Relaxed structures from a DFT study of an adlayer of Me-amd on Ru(10-15)

They can include metastable forms and reference structures, such as a clean host or a free molecule. Learned potentials proposed many of the starting structures, and made any amorphous part.

A slab (C8H18N4Ru100), relaxed in rev-vdW-DF2 with the first 50 atoms held:
130
Lattice="14.2115 0 0 -6.4626 11.9131 0 0 0 25" pbc="T T F"
Ru 7.378 0.919 6
Ru 6.086 3.301 6
Ru 4.793 5.684 6
Ru 3.501 8.067 6
Ru 2.208 10.449 6
Ru 0.273 0.148 6.134
Ru -1.02 2.53 6.134
Ru -2.312 4.913 6.134
Ru -3.605 7.296 6.134
Ru -4.897 9.678 6.134
Ru 4.793 1.058 6.803
Ru 3.501 3.441 6.803
Ru 2.208 5.824 6.803
Ru 0.916 8.206 6.803
Ru -0.377 10.589 6.803
Ru 11.899 0.287 6.937
Ru 10.607 2.67 6.937
Ru 9.314 5.053 6.937
Ru 8.022 7.435 6.937
Ru 6.729 9.818 6.937
Ru 2.208 1.198 7.607
Ru 0.916 3.581 7.607
Ru -0.377 5.963 7.607
Ru -1.669 8.346 7.607
Ru -2.962 10.729 7.607
Ru 9.314 0.427 7.741
Ru 8.022 2.81 7.741
Ru 6.729 5.192 7.741
Ru 5.437 7.575 7.741
Ru 4.144 9.957 7.741
Ru -0.377 1.338 8.411
Ru -1.669 3.72 8.411
Ru -2.962 6.103 8.411
Ru -4.254 8.485 8.411
Ru -5.547 10.868 8.411
Ru 6.729 0.567 8.544
Ru 5.437 2.949 8.544
Ru 4.144 5.332 8.544
Ru 2.852 7.714 8.544
Ru 1.559 10.097 8.544
Ru 11.25 1.477 9.214
Ru 9.957 3.86 9.214
Ru 8.665 6.242 9.214
Ru 7.372 8.625 9.214
Ru 6.08 11.008 9.214
Ru 4.144 0.706 9.348
Ru 2.852 3.089 9.348
Ru 1.559 5.471 9.348
Ru 0.267 7.854 9.348
Ru -1.026 10.237 9.348
Ru 8.674 1.619 10.011
Ru 7.374 4.001 10.017
Ru 6.079 6.385 10.024
Ru 4.793 8.767 10.02
Ru 3.506 11.154 10.013
Ru 1.572 0.85 10.116
Ru 0.279 3.237 10.119
Ru -1.016 5.617 10.118
Ru -2.309 7.998 10.115
Ru -3.601 10.379 10.118
Ru 6.077 1.762 10.796
Ru 4.787 4.144 10.777
Ru 3.498 6.523 10.775
Ru 2.201 8.902 10.793
Ru 0.908 11.289 10.793
Ru 13.174 0.976 10.938
Ru 11.883 3.373 10.94
Ru 9.3 8.119 10.943
Ru 7.999 10.507 10.939
Ru 10.594 5.749 10.952
Ru 3.475 1.896 11.65
Ru 2.196 4.273 11.648
Ru 0.9 6.643 11.649
Ru 10.588 1.117 11.734
Ru 9.296 3.502 11.716
Ru 8.004 5.875 11.716
Ru 6.703 8.263 11.735
Ru -0.408 9.03 11.652
Ru -1.705 11.419 11.653
Ru 5.41 10.644 11.751
Ru 0.871 2.02 12.331
Ru -0.416 4.396 12.338
Ru -1.706 6.791 12.342
Ru -3.004 9.173 12.338
Ru -4.295 11.546 12.335
Ru 7.969 1.244 12.471
Ru 6.648 3.625 12.482
Ru 5.344 5.985 12.49
Ru 4.079 8.368 12.482
Ru 2.8 10.774 12.471
Ru 12.598 2.179 13.088
Ru 11.309 4.612 13.128
Ru 10.032 6.963 13.126
Ru 8.693 9.373 13.088
Ru 7.419 11.737 13.091
Ru 5.507 1.411 13.231
Ru 1.592 8.606 13.226
Ru 0.313 10.963 13.227
Ru 4.166 3.804 13.308
Ru 2.869 6.18 13.304
N 10.416 4.333 14.932
N 9.305 6.371 14.928
N 3.306 3.557 15.137
N 2.205 5.609 15.139
H 11.611 2.63 15.227
H 8.52 8.298 15.222
H 9.863 2.297 15.283
H 7.293 7.008 15.265
C 9.469 5.139 15.435
H 2.771 1.517 15.486
H 4.513 1.887 15.514
H 0.219 6.309 15.507
H 1.504 7.543 15.53
C 10.635 3.034 15.567
C 2.356 4.368 15.631
C 8.328 7.258 15.557
C 3.518 2.267 15.801
C 1.262 6.505 15.815
H 7.567 5.096 16.443
H 8.452 3.566 16.504
C 8.566 4.655 16.542
H 1.272 2.788 16.618
H 0.448 4.355 16.636
H 10.693 3.114 16.665
C 1.428 3.869 16.713
H 8.42 7.262 16.655
H 3.508 2.36 16.9
H 1.342 6.441 16.912
H 8.959 4.923 17.537
H 1.827 4.068 17.721

A slab (C8H18N4Ru100), relaxed in rev-vdW-DF2 with the first 50 atoms held:
130
Lattice="14.2115 0 0 -6.4626 11.9131 0 0 0 25" pbc="T T F"
Ru 7.378 0.919 6
Ru 6.086 3.301 6
Ru 4.793 5.684 6
Ru 3.501 8.067 6
Ru 2.208 10.449 6
Ru 0.273 0.148 6.134
Ru -1.02 2.53 6.134
Ru -2.312 4.913 6.134
Ru -3.605 7.296 6.134
Ru -4.897 9.678 6.134
Ru 4.793 1.058 6.803
Ru 3.501 3.441 6.803
Ru 2.208 5.824 6.803
Ru 0.916 8.206 6.803
Ru -0.377 10.589 6.803
Ru 11.899 0.287 6.937
Ru 10.607 2.67 6.937
Ru 9.314 5.053 6.937
Ru 8.022 7.435 6.937
Ru 6.729 9.818 6.937
Ru 2.208 1.198 7.607
Ru 0.916 3.581 7.607
Ru -0.377 5.963 7.607
Ru -1.669 8.346 7.607
Ru -2.962 10.729 7.607
Ru 9.314 0.427 7.741
Ru 8.022 2.81 7.741
Ru 6.729 5.192 7.741
Ru 5.437 7.575 7.741
Ru 4.144 9.957 7.741
Ru -0.377 1.338 8.411
Ru -1.669 3.72 8.411
Ru -2.962 6.103 8.411
Ru -4.254 8.485 8.411
Ru -5.547 10.868 8.411
Ru 6.729 0.567 8.544
Ru 5.437 2.949 8.544
Ru 4.144 5.332 8.544
Ru 2.852 7.714 8.544
Ru 1.559 10.097 8.544
Ru 11.25 1.477 9.214
Ru 9.957 3.86 9.214
Ru 8.665 6.242 9.214
Ru 7.372 8.625 9.214
Ru 6.08 11.008 9.214
Ru 4.144 0.706 9.348
Ru 2.852 3.089 9.348
Ru 1.559 5.471 9.348
Ru 0.267 7.854 9.348
Ru -1.026 10.237 9.348
Ru 8.676 1.623 10.012
Ru 7.377 3.999 10.017
Ru 6.08 6.383 10.022
Ru 4.788 8.769 10.017
Ru 3.505 11.153 10.012
Ru 1.572 0.848 10.122
Ru 0.282 3.236 10.117
Ru -1.016 5.619 10.122
Ru -2.308 7.996 10.117
Ru -3.602 10.382 10.116
Ru 6.078 1.761 10.791
Ru 4.79 4.142 10.77
Ru 3.497 6.524 10.773
Ru 2.203 8.903 10.79
Ru 0.906 11.287 10.792
Ru 13.172 0.981 10.937
Ru 11.883 3.359 10.937
Ru 10.589 5.754 10.94
Ru 8.011 10.503 10.942
Ru 9.3 8.129 10.951
Ru 0.901 6.642 11.649
Ru 10.584 1.115 11.748
Ru 3.473 1.9 11.651
Ru 9.289 3.499 11.737
Ru 2.192 4.275 11.652
Ru 7.994 5.883 11.717
Ru 6.707 8.26 11.717
Ru -0.403 9.026 11.653
Ru 5.413 10.643 11.737
Ru -1.702 11.42 11.653
Ru 0.877 2.018 12.335
Ru -0.417 4.405 12.335
Ru -1.711 6.783 12.343
Ru -2.998 9.171 12.341
Ru -4.298 11.551 12.343
Ru 7.973 1.244 12.47
Ru 6.664 3.621 12.477
Ru 5.36 5.992 12.476
Ru 4.083 8.382 12.476
Ru 2.802 10.774 12.471
Ru 12.59 2.205 13.09
Ru 11.302 4.561 13.085
Ru 10.008 6.99 13.125
Ru 8.732 9.344 13.126
Ru 7.399 11.754 13.085
Ru 5.499 1.408 13.225
Ru 1.592 8.604 13.225
Ru 0.313 10.962 13.226
Ru 4.158 3.804 13.298
Ru 2.871 6.178 13.3
N 9.05 6.676 14.894
N 7.944 8.717 14.894
H 8.486 4.63 15.158
H 10.232 4.97 15.222
H 5.921 9.361 15.154
H 7.159 10.637 15.222
N 4.007 3.932 15.327
N 2.965 6.013 15.336
C 8.073 7.466 15.361
H 4.487 1.898 15.459
C 9.235 5.362 15.508
H 1.702 7.68 15.49
C 6.943 9.588 15.507
C 3.564 5.009 15.994
C 4.5 2.793 16.104
C 2.402 7.11 16.126
H 6.955 5.853 16.248
H 6.11 7.41 16.245
C 7.09 6.934 16.378
H 5.538 2.941 16.451
H 3.176 7.815 16.476
H 9.223 5.418 16.61
H 6.981 9.546 16.609
H 3.855 2.569 16.97
H 1.822 6.746 16.99
H 7.424 7.117 17.413
C 3.747 5.095 17.492
H 4.627 4.527 17.816
H 3.878 6.135 17.813
H 2.873 4.69 18.028

A slab (C12H27N6Ru100), relaxed in rev-vdW-DF2 with the first 50 atoms held:
145
Lattice="14.2115 0 0 -6.4626 11.9131 0 0 0 25" pbc="T T F"
Ru 7.378 0.919 6
Ru 6.086 3.301 6
Ru 4.793 5.684 6
Ru 3.501 8.067 6
Ru 2.208 10.449 6
Ru 0.273 0.148 6.134
Ru -1.02 2.53 6.134
Ru -2.312 4.913 6.134
Ru -3.605 7.296 6.134
Ru -4.897 9.678 6.134
Ru 4.793 1.058 6.803
Ru 3.501 3.441 6.803
Ru 2.208 5.824 6.803
Ru 0.916 8.206 6.803
Ru -0.377 10.589 6.803
Ru 11.899 0.287 6.937
Ru 10.607 2.67 6.937
Ru 9.314 5.053 6.937
Ru 8.022 7.435 6.937
Ru 6.729 9.818 6.937
Ru 2.208 1.198 7.607
Ru 0.916 3.581 7.607
Ru -0.377 5.963 7.607
Ru -1.669 8.346 7.607
Ru -2.962 10.729 7.607
Ru 9.314 0.427 7.741
Ru 8.022 2.81 7.741
Ru 6.729 5.192 7.741
Ru 5.437 7.575 7.741
Ru 4.144 9.957 7.741
Ru -0.377 1.338 8.411
Ru -1.669 3.72 8.411
Ru -2.962 6.103 8.411
Ru -4.254 8.485 8.411
Ru -5.547 10.868 8.411
Ru 6.729 0.567 8.544
Ru 5.437 2.949 8.544
Ru 4.144 5.332 8.544
Ru 2.852 7.714 8.544
Ru 1.559 10.097 8.544
Ru 11.25 1.477 9.214
Ru 9.957 3.86 9.214
Ru 8.665 6.242 9.214
Ru 7.372 8.625 9.214
Ru 6.08 11.008 9.214
Ru 4.144 0.706 9.348
Ru 2.852 3.089 9.348
Ru 1.559 5.471 9.348
Ru 0.267 7.854 9.348
Ru -1.026 10.237 9.348
Ru 8.677 1.624 10.013
Ru 7.378 3.999 10.016
Ru 6.079 6.38 10.019
Ru 4.789 8.772 10.018
Ru 3.505 11.153 10.013
Ru 1.568 0.846 10.118
Ru 0.279 3.238 10.117
Ru -1.016 5.618 10.122
Ru -2.311 8.001 10.115
Ru -3.604 10.384 10.12
Ru 6.08 1.761 10.794
Ru 4.787 4.142 10.775
Ru 3.498 6.524 10.776
Ru 2.204 8.904 10.796
Ru 0.911 11.289 10.792
Ru 13.185 0.982 10.942
Ru 11.89 3.358 10.947
Ru 10.59 5.755 10.937
Ru 9.295 8.125 10.956
Ru 8.016 10.498 10.956
Ru 3.475 1.897 11.65
Ru 2.198 4.281 11.643
Ru 0.898 6.649 11.647
Ru 10.598 1.111 11.727
Ru 9.295 3.5 11.73
Ru 8 5.874 11.717
Ru 6.705 8.261 11.698
Ru -0.409 9.029 11.654
Ru 5.431 10.659 11.719
Ru -1.704 11.421 11.652
Ru 0.885 2.041 12.324
Ru -0.421 4.404 12.337
Ru -1.7 6.789 12.338
Ru -3.015 9.18 12.343
Ru -4.284 11.552 12.338
Ru 7.973 1.245 12.472
Ru 6.651 3.625 12.482
Ru 5.344 5.98 12.484
Ru 4.075 8.367 12.479
Ru 2.8 10.773 12.475
Ru 12.612 2.187 13.139
Ru 11.295 4.588 13.086
Ru 10.041 7.002 13.117
Ru 5.505 1.411 13.228
Ru 1.597 8.613 13.229
Ru 8.675 9.293 13.15
Ru 0.313 10.965 13.226
Ru 7.481 11.803 13.158
Ru 4.171 3.808 13.306
Ru 2.875 6.188 13.305
H 6.227 9.914 14.713
N 7.737 8.455 14.807
H 10.346 2.662 14.881
N 9.236 6.685 14.948
H 5.616 8.274 14.974
N 12.162 1.647 15.061
N 3.294 3.556 15.127
N 2.148 5.582 15.112
N 13.935 0.166 15.206
C 6.433 8.975 15.235
H 10.733 5.26 15.279
H 2.856 1.485 15.386
H 9.067 4.614 15.441
H 0.127 6.231 15.366
C 8.12 7.298 15.37
H -4.841 11.22 15.38
H 1.379 7.487 15.514
H 4.558 1.958 15.606
C 2.291 4.33 15.574
C 9.707 5.491 15.639
C 10.926 2.147 15.66
C 12.949 0.849 15.8
C 3.517 2.27 15.792
C 1.143 6.436 15.75
H 10.293 1.323 16.036
H 6.267 6.419 15.971
C -5.687 11.48 16.031
H 6.401 9.162 16.324
H 1.155 2.689 16.375
H 0.31 4.243 16.416
C 7.245 6.663 16.422
H 11.12 2.855 16.487
H 8.198 10.548 16.522
C 1.287 3.764 16.552
H 9.799 5.647 16.729
H 1.135 0.265 16.807
H 7.668 5.736 16.815
H 1.152 6.335 16.849
H 3.383 2.336 16.885
C 12.689 0.732 17.281
H 7.055 7.346 17.263
H 11.67 0.353 17.451
H 1.597 3.905 17.602
H 13.388 0.05 17.773
H 12.751 1.715 17.774

A slab (C12H27N6Ru100), relaxed in rev-vdW-DF2 with the first 50 atoms held:
145
Lattice="14.2115 0 0 -6.4626 11.9131 0 0 0 25" pbc="T T F"
Ru 7.378 0.919 6
Ru 6.086 3.301 6
Ru 4.793 5.684 6
Ru 3.501 8.067 6
Ru 2.208 10.449 6
Ru 0.273 0.148 6.134
Ru -1.02 2.53 6.134
Ru -2.312 4.913 6.134
Ru -3.605 7.296 6.134
Ru -4.897 9.678 6.134
Ru 4.793 1.058 6.803
Ru 3.501 3.441 6.803
Ru 2.208 5.824 6.803
Ru 0.916 8.206 6.803
Ru -0.377 10.589 6.803
Ru 11.899 0.287 6.937
Ru 10.607 2.67 6.937
Ru 9.314 5.053 6.937
Ru 8.022 7.435 6.937
Ru 6.729 9.818 6.937
Ru 2.208 1.198 7.607
Ru 0.916 3.581 7.607
Ru -0.377 5.963 7.607
Ru -1.669 8.346 7.607
Ru -2.962 10.729 7.607
Ru 9.314 0.427 7.741
Ru 8.022 2.81 7.741
Ru 6.729 5.192 7.741
Ru 5.437 7.575 7.741
Ru 4.144 9.957 7.741
Ru -0.377 1.338 8.411
Ru -1.669 3.72 8.411
Ru -2.962 6.103 8.411
Ru -4.254 8.485 8.411
Ru -5.547 10.868 8.411
Ru 6.729 0.567 8.544
Ru 5.437 2.949 8.544
Ru 4.144 5.332 8.544
Ru 2.852 7.714 8.544
Ru 1.559 10.097 8.544
Ru 11.25 1.477 9.214
Ru 9.957 3.86 9.214
Ru 8.665 6.242 9.214
Ru 7.372 8.625 9.214
Ru 6.08 11.008 9.214
Ru 4.144 0.706 9.348
Ru 2.852 3.089 9.348
Ru 1.559 5.471 9.348
Ru 0.267 7.854 9.348
Ru -1.026 10.237 9.348
Ru 8.663 1.618 10.019
Ru 7.374 4.004 10.017
Ru 6.092 6.388 10.014
Ru 4.798 8.771 10.013
Ru 3.502 11.146 10.018
Ru 1.566 0.851 10.118
Ru 0.278 3.228 10.121
Ru -1.016 5.611 10.115
Ru -2.306 7.997 10.122
Ru -3.595 10.38 10.117
Ru 6.081 1.758 10.774
Ru 4.79 4.14 10.794
Ru 3.495 6.525 10.792
Ru 2.202 8.909 10.795
Ru 0.912 11.291 10.777
Ru 10.598 5.737 10.938
Ru 9.299 8.136 10.945
Ru 8.013 10.517 10.942
Ru 13.172 0.995 10.955
Ru 11.879 3.361 10.956
Ru 3.484 1.882 11.649
Ru -0.402 9.043 11.648
Ru -1.678 11.422 11.644
Ru 10.581 1.115 11.7
Ru 9.288 3.503 11.717
Ru 2.181 4.259 11.652
Ru 8.002 5.881 11.73
Ru 0.881 6.649 11.654
Ru 6.71 8.277 11.727
Ru 5.435 10.652 11.719
Ru 0.883 2.028 12.338
Ru -0.413 4.387 12.343
Ru -1.703 6.79 12.337
Ru -3.004 9.163 12.337
Ru -4.27 11.547 12.324
Ru 7.925 1.221 12.485
Ru 6.663 3.602 12.482
Ru 5.388 6.009 12.472
Ru 4.093 8.39 12.473
Ru 2.772 10.771 12.479
Ru 11.344 4.601 13.117
Ru 10.001 6.967 13.085
Ru 8.707 9.38 13.14
Ru 12.52 2.206 13.15
Ru 4.183 3.846 13.228
Ru 2.899 6.198 13.226
Ru 1.628 8.556 13.228
Ru 7.51 11.75 13.156
Ru 5.464 1.42 13.305
Ru 0.292 10.951 13.306
H 5.246 11.737 14.714
N 11.307 1.884 14.809
N 10.636 4.105 14.947
H 7.861 7.232 14.89
H 10.004 0.203 14.994
N 4.803 0.844 15.141
N 8.01 9.308 15.063
N -0.638 10.666 15.103
C 11.039 0.508 15.242
N 7.749 11.604 15.202
H 10.251 6.137 15.272
H -1.284 8.64 15.331
H 0.361 1.742 15.366
C 10.544 2.835 15.371
H 8.803 5.088 15.437
H 2.868 1.684 15.462
H 0.467 8.922 15.46
H 4.247 2.796 15.642
C 9.887 5.151 15.634
C -1.583 11.49 15.581
C 7.74 8.003 15.664
C -0.52 9.341 15.717
C 3.903 1.767 15.835
C 7.778 10.407 15.799
C 0.089 0.902 16.019
H 8.796 1.765 15.974
H 6.7 7.929 16.028
H 11.192 0.381 16.33
H -2.851 9.926 16.332
C 9.538 2.447 16.425
H 13.339 1.164 16.493
H 8.428 7.779 16.5
H -3.524 11.552 16.521
C -2.599 10.968 16.572
H 10.069 5.147 16.724
H 0.856 0.811 16.807
H 8.995 3.308 16.823
H -0.583 9.388 16.817
H 3.913 1.617 16.929
H 10.008 1.911 17.263
C 7.535 10.259 17.281
H 6.655 9.619 17.45
H -2.227 10.999 17.61
H 8.387 9.769 17.778
H 7.35 11.22 17.769

A slab (C12H27N6Ru100), relaxed in rev-vdW-DF2 with the first 50 atoms held:
145
Lattice="14.2115 0 0 -6.4626 11.9131 0 0 0 25" pbc="T T F"
Ru 7.378 0.919 6
Ru 6.086 3.301 6
Ru 4.793 5.684 6
Ru 3.501 8.067 6
Ru 2.208 10.449 6
Ru 0.273 0.148 6.134
Ru -1.02 2.53 6.134
Ru -2.312 4.913 6.134
Ru -3.605 7.296 6.134
Ru -4.897 9.678 6.134
Ru 4.793 1.058 6.803
Ru 3.501 3.441 6.803
Ru 2.208 5.824 6.803
Ru 0.916 8.206 6.803
Ru -0.377 10.589 6.803
Ru 11.899 0.287 6.937
Ru 10.607 2.67 6.937
Ru 9.314 5.053 6.937
Ru 8.022 7.435 6.937
Ru 6.729 9.818 6.937
Ru 2.208 1.198 7.607
Ru 0.916 3.581 7.607
Ru -0.377 5.963 7.607
Ru -1.669 8.346 7.607
Ru -2.962 10.729 7.607
Ru 9.314 0.427 7.741
Ru 8.022 2.81 7.741
Ru 6.729 5.192 7.741
Ru 5.437 7.575 7.741
Ru 4.144 9.957 7.741
Ru -0.377 1.338 8.411
Ru -1.669 3.72 8.411
Ru -2.962 6.103 8.411
Ru -4.254 8.485 8.411
Ru -5.547 10.868 8.411
Ru 6.729 0.567 8.544
Ru 5.437 2.949 8.544
Ru 4.144 5.332 8.544
Ru 2.852 7.714 8.544
Ru 1.559 10.097 8.544
Ru 11.25 1.477 9.214
Ru 9.957 3.86 9.214
Ru 8.665 6.242 9.214
Ru 7.372 8.625 9.214
Ru 6.08 11.008 9.214
Ru 4.144 0.706 9.348
Ru 2.852 3.089 9.348
Ru 1.559 5.471 9.348
Ru 0.267 7.854 9.348
Ru -1.026 10.237 9.348
Ru 8.677 1.624 10.013
Ru 7.378 3.999 10.016
Ru 6.079 6.381 10.019
Ru 4.789 8.772 10.019
Ru 3.505 11.153 10.013
Ru 1.568 0.847 10.118
Ru 0.28 3.238 10.117
Ru -1.016 5.619 10.122
Ru -2.311 8.001 10.115
Ru -3.604 10.384 10.12
Ru 6.08 1.761 10.794
Ru 4.788 4.142 10.774
Ru 3.497 6.524 10.777
Ru 2.204 8.904 10.795
Ru 0.911 11.289 10.792
Ru 13.185 0.983 10.942
Ru 11.89 3.358 10.947
Ru 10.589 5.755 10.937
Ru 9.295 8.125 10.956
Ru 8.016 10.498 10.956
Ru 3.475 1.897 11.649
Ru 2.198 4.28 11.643
Ru 0.898 6.648 11.647
Ru 10.598 1.111 11.727
Ru 9.295 3.5 11.731
Ru 8 5.874 11.717
Ru 6.705 8.261 11.699
Ru -0.409 9.029 11.654
Ru 5.431 10.659 11.719
Ru -1.704 11.421 11.652
Ru 0.886 2.041 12.324
Ru -0.421 4.403 12.337
Ru -1.701 6.789 12.338
Ru -3.015 9.18 12.343
Ru -4.284 11.552 12.338
Ru 7.973 1.245 12.472
Ru 6.651 3.625 12.482
Ru 5.343 5.981 12.484
Ru 4.076 8.367 12.479
Ru 2.8 10.773 12.475
Ru 12.612 2.187 13.139
Ru 11.295 4.588 13.085
Ru 10.041 7.001 13.117
Ru 8.675 9.294 13.15
Ru 5.504 1.411 13.228
Ru 1.597 8.613 13.229
Ru 0.313 10.964 13.226
Ru 7.481 11.803 13.156
Ru 4.172 3.807 13.305
Ru 2.874 6.187 13.306
H 6.23 9.917 14.711
N 7.736 8.455 14.806
H 10.345 2.653 14.884
N 9.231 6.681 14.945
H 5.616 8.28 14.981
N 12.165 1.646 15.062
N 3.317 3.561 15.135
N 2.137 5.567 15.106
N 13.943 0.17 15.203
C 6.435 8.98 15.236
H 10.723 5.25 15.275
H 0.097 6.161 15.343
H 2.941 1.482 15.433
H 9.054 4.608 15.427
C 8.115 7.295 15.366
H -4.823 11.249 15.371
H 1.309 7.454 15.483
H 4.63 2.01 15.631
C 2.302 4.321 15.578
C 9.696 5.482 15.632
C 10.925 2.137 15.661
C 1.104 6.399 15.73
C 12.956 0.85 15.799
C 3.581 2.293 15.819
H 10.296 1.309 16.033
H 6.261 6.409 15.952
C -5.673 11.491 16.023
H 6.407 9.172 16.324
H 0.306 4.153 16.361
C 7.234 6.659 16.412
H 1.254 2.663 16.469
H 11.115 2.842 16.491
H 8.224 10.549 16.504
C 1.308 3.753 16.565
H 9.785 5.633 16.723
H 1.14 0.273 16.806
H 7.657 5.734 16.81
H 1.109 6.31 16.829
H 3.454 2.375 16.912
H 7.033 7.342 17.249
C 12.697 0.727 17.28
H 11.679 0.342 17.448
H 1.567 3.996 17.609
H 13.398 0.047 17.769
H 12.753 1.709 17.776

A slab (C12H27N6Ru100), relaxed in rev-vdW-DF2 with the first 50 atoms held:
145
Lattice="14.2115 0 0 -6.4626 11.9131 0 0 0 25" pbc="T T F"
Ru 7.378 0.919 6
Ru 6.086 3.301 6
Ru 4.793 5.684 6
Ru 3.501 8.067 6
Ru 2.208 10.449 6
Ru 0.273 0.148 6.134
Ru -1.02 2.53 6.134
Ru -2.312 4.913 6.134
Ru -3.605 7.296 6.134
Ru -4.897 9.678 6.134
Ru 4.793 1.058 6.803
Ru 3.501 3.441 6.803
Ru 2.208 5.824 6.803
Ru 0.916 8.206 6.803
Ru -0.377 10.589 6.803
Ru 11.899 0.287 6.937
Ru 10.607 2.67 6.937
Ru 9.314 5.053 6.937
Ru 8.022 7.435 6.937
Ru 6.729 9.818 6.937
Ru 2.208 1.198 7.607
Ru 0.916 3.581 7.607
Ru -0.377 5.963 7.607
Ru -1.669 8.346 7.607
Ru -2.962 10.729 7.607
Ru 9.314 0.427 7.741
Ru 8.022 2.81 7.741
Ru 6.729 5.192 7.741
Ru 5.437 7.575 7.741
Ru 4.144 9.957 7.741
Ru -0.377 1.338 8.411
Ru -1.669 3.72 8.411
Ru -2.962 6.103 8.411
Ru -4.254 8.485 8.411
Ru -5.547 10.868 8.411
Ru 6.729 0.567 8.544
Ru 5.437 2.949 8.544
Ru 4.144 5.332 8.544
Ru 2.852 7.714 8.544
Ru 1.559 10.097 8.544
Ru 11.25 1.477 9.214
Ru 9.957 3.86 9.214
Ru 8.665 6.242 9.214
Ru 7.372 8.625 9.214
Ru 6.08 11.008 9.214
Ru 4.144 0.706 9.348
Ru 2.852 3.089 9.348
Ru 1.559 5.471 9.348
Ru 0.267 7.854 9.348
Ru -1.026 10.237 9.348
Ru 8.663 1.618 10.019
Ru 7.374 4.004 10.017
Ru 6.092 6.388 10.014
Ru 4.798 8.771 10.013
Ru 3.502 11.146 10.018
Ru 1.566 0.851 10.118
Ru 0.278 3.228 10.121
Ru -1.016 5.611 10.115
Ru -2.306 7.996 10.122
Ru -3.595 10.38 10.117
Ru 6.081 1.758 10.775
Ru 4.79 4.14 10.794
Ru 3.495 6.525 10.792
Ru 2.202 8.909 10.796
Ru 0.912 11.291 10.777
Ru 10.598 5.737 10.938
Ru 9.299 8.136 10.945
Ru 8.013 10.517 10.942
Ru 13.172 0.995 10.956
Ru 11.879 3.361 10.956
Ru 3.484 1.882 11.649
Ru -0.402 9.043 11.647
Ru -1.678 11.422 11.643
Ru 10.581 1.115 11.699
Ru 9.287 3.503 11.717
Ru 2.181 4.259 11.652
Ru 8.002 5.881 11.73
Ru 0.881 6.649 11.654
Ru 6.71 8.277 11.727
Ru 5.435 10.652 11.719
Ru 0.883 2.028 12.338
Ru -0.413 4.387 12.343
Ru -1.703 6.79 12.337
Ru -3.004 9.163 12.337
Ru -4.271 11.547 12.324
Ru 7.925 1.221 12.485
Ru 6.663 3.602 12.482
Ru 5.388 6.009 12.473
Ru 4.093 8.39 12.473
Ru 2.771 10.771 12.479
Ru 11.344 4.601 13.118
Ru 10.001 6.968 13.085
Ru 8.707 9.38 13.14
Ru 12.52 2.205 13.15
Ru 4.183 3.846 13.228
Ru 2.899 6.197 13.226
Ru 1.628 8.556 13.228
Ru 7.51 11.75 13.157
Ru 5.465 1.42 13.306
Ru 0.292 10.95 13.306
H 5.245 11.733 14.713
N 11.305 1.881 14.808
N 10.637 4.102 14.948
H 7.873 7.231 14.892
H 10.001 0.201 14.986
N 4.788 0.834 15.133
N 8.015 9.307 15.065
N -0.641 10.662 15.1
C 11.036 0.505 15.238
N 7.745 11.602 15.204
H 10.258 6.134 15.277
H -1.262 8.628 15.324
H 0.326 1.746 15.37
H 2.842 1.657 15.423
C 10.544 2.832 15.371
H 8.808 5.088 15.442
H 0.484 8.934 15.475
H 4.209 2.779 15.639
C 9.893 5.148 15.639
C -1.597 11.479 15.569
C 7.76 8.001 15.668
C -0.513 9.339 15.719
C 3.869 1.745 15.818
C 7.781 10.405 15.802
C 0.074 0.9 16.024
H 8.799 1.759 15.976
H 6.725 7.922 16.048
H 11.183 0.377 16.327
H -2.83 9.893 16.339
C 9.538 2.444 16.425
H -3.57 11.498 16.433
H 13.326 1.145 16.51
H 8.46 7.779 16.495
C -2.626 10.952 16.544
H 10.076 5.142 16.728
H 0.852 0.819 16.803
H 8.993 3.305 16.821
H -0.591 9.388 16.818
H 3.86 1.586 16.909
H 10.01 1.912 17.264
C 7.548 10.256 17.284
H 6.674 9.609 17.46
H -2.295 11.041 17.592
H 8.407 9.773 17.776
H 7.359 11.215 17.774
